Relaxed crystal structures

Cd5Al4S11 (C2), relaxed in r2SCAN+rVV10:
{"group": "C2", "cell": {"a": 12.782, "b": 5.477, "c": 13.459, "beta": 102.34}, "sites": [["Cd", "2a", 0, 0, 0], ["Cd", "4c", 0.9163, -0.0019, 0.3452], ["Cd", "4c", 0.1371, 0.4968, 0.4376], ["Al", "4c", 0.2279, 0.499, 0.0833], ["Al", "4c", 0.6893, 0.4928, 0.2562], ["S", "4c", 0.354, 0.2388, 0.0486], ["S", "4c", 0.605, 0.7703, 0.1407], ["S", "4c", 0.8145, 0.2603, 0.2038], ["S", "4c", 0.0592, 0.7582, 0.29], ["S", "4c", 0.2772, 0.2089, 0.3941], ["S", "2b", 0, 0.2427, 0.5]]}

Cd5Al4S11 (C2), relaxed in r2SCAN+rVV10:
{"group": "C2", "cell": {"a": 12.735, "b": 5.552, "c": 13.35, "beta": 102.52}, "sites": [["Cd", "2a", 0, 0, 0], ["Cd", "4c", 0.2234, 0.4828, 0.1111], ["Cd", "4c", 0.142, 0.5071, 0.4517], ["Al", "4c", 0.4508, -0.0181, 0.1881], ["Al", "4c", 0.9103, -0.0185, 0.3612], ["S", "4c", 0.3623, 0.2101, 0.0535], ["S", "4c", 0.5787, 0.738, 0.1576], ["S", "4c", 0.8269, 0.2603, 0.2469], ["S", "4c", 0.0333, 0.7531, 0.306], ["S", "4c", 0.2793, 0.253, 0.3941], ["S", "2b", 0, 0.2032, 0.5]]}

Cd5Al4S11 (C2), relaxed in r2SCAN+rVV10:
{"group": "C2", "cell": {"a": 12.394, "b": 5.609, "c": 13.655, "beta": 104.86}, "sites": [["Cd", "2a", 0, 0, 0], ["Cd", "4c", 0.4587, -0.0307, 0.1918], ["Cd", "4c", 0.1448, 0.4818, 0.4495], ["Al", "4c", 0.2302, 0.4684, 0.0984], ["Al", "4c", 0.9105, -0.0526, 0.3635], ["S", "4c", 0.3471, 0.2217, 0.0355], ["S", "4c", 0.6101, 0.7329, 0.1447], ["S", "4c", 0.8171, 0.1902, 0.2323], ["S", "4c", 0.0497, 0.7748, 0.3152], ["S", "4c", 0.278, 0.2135, 0.3917], ["S", "2b", 0, 0.1889, 0.5]]}

CdBeS2 (Pca21), relaxed in r2SCAN+rVV10:
{"group": "Pca2_1", "cell": {"a": 6.383, "b": 7.682, "c": 12.31}, "sites": [["Be", "4a", 0.8876, 0.8755, 0], ["Be", "4a", 0.2383, 0.3751, 0.2497], ["Cd", "4a", 0.897, 0.376, -0.0003], ["Cd", "4a", 0.2346, 0.8722, 0.2504], ["S", "4a", 0.8691, 0.8446, 0.1719], ["S", "4a", 0.922, 0.4076, 0.203], ["S", "4a", 0.2406, 0.3436, 0.4203], ["S", "4a", 0.2922, 0.9043, 0.4537]]}

CdBeS2 (P41212), relaxed in r2SCAN+rVV10:
{"group": "P4_12_12", "cell": {"a": 6.368, "c": 7.727}, "sites": [["Be", "4a", 0.181, 0.181, 0], ["Cd", "4a", 0.8186, 0.8186, 0], ["S", "8b", 0.3472, 0.2796, 0.781]]}

CdBeS2 (P212121), relaxed in r2SCAN+rVV10:
{"group": "P2_12_12_1", "cell": {"a": 6.416, "b": 6.306, "c": 7.726}, "sites": [["Be", "4a", 0.438, 0.1739, 0.1248], ["Cd", "4a", 0.0578, 0.8298, 0.1247], ["S", "4a", 0.6084, 0.2665, 0.906], ["S", "4a", 0.5424, 0.3362, 0.3441]]}
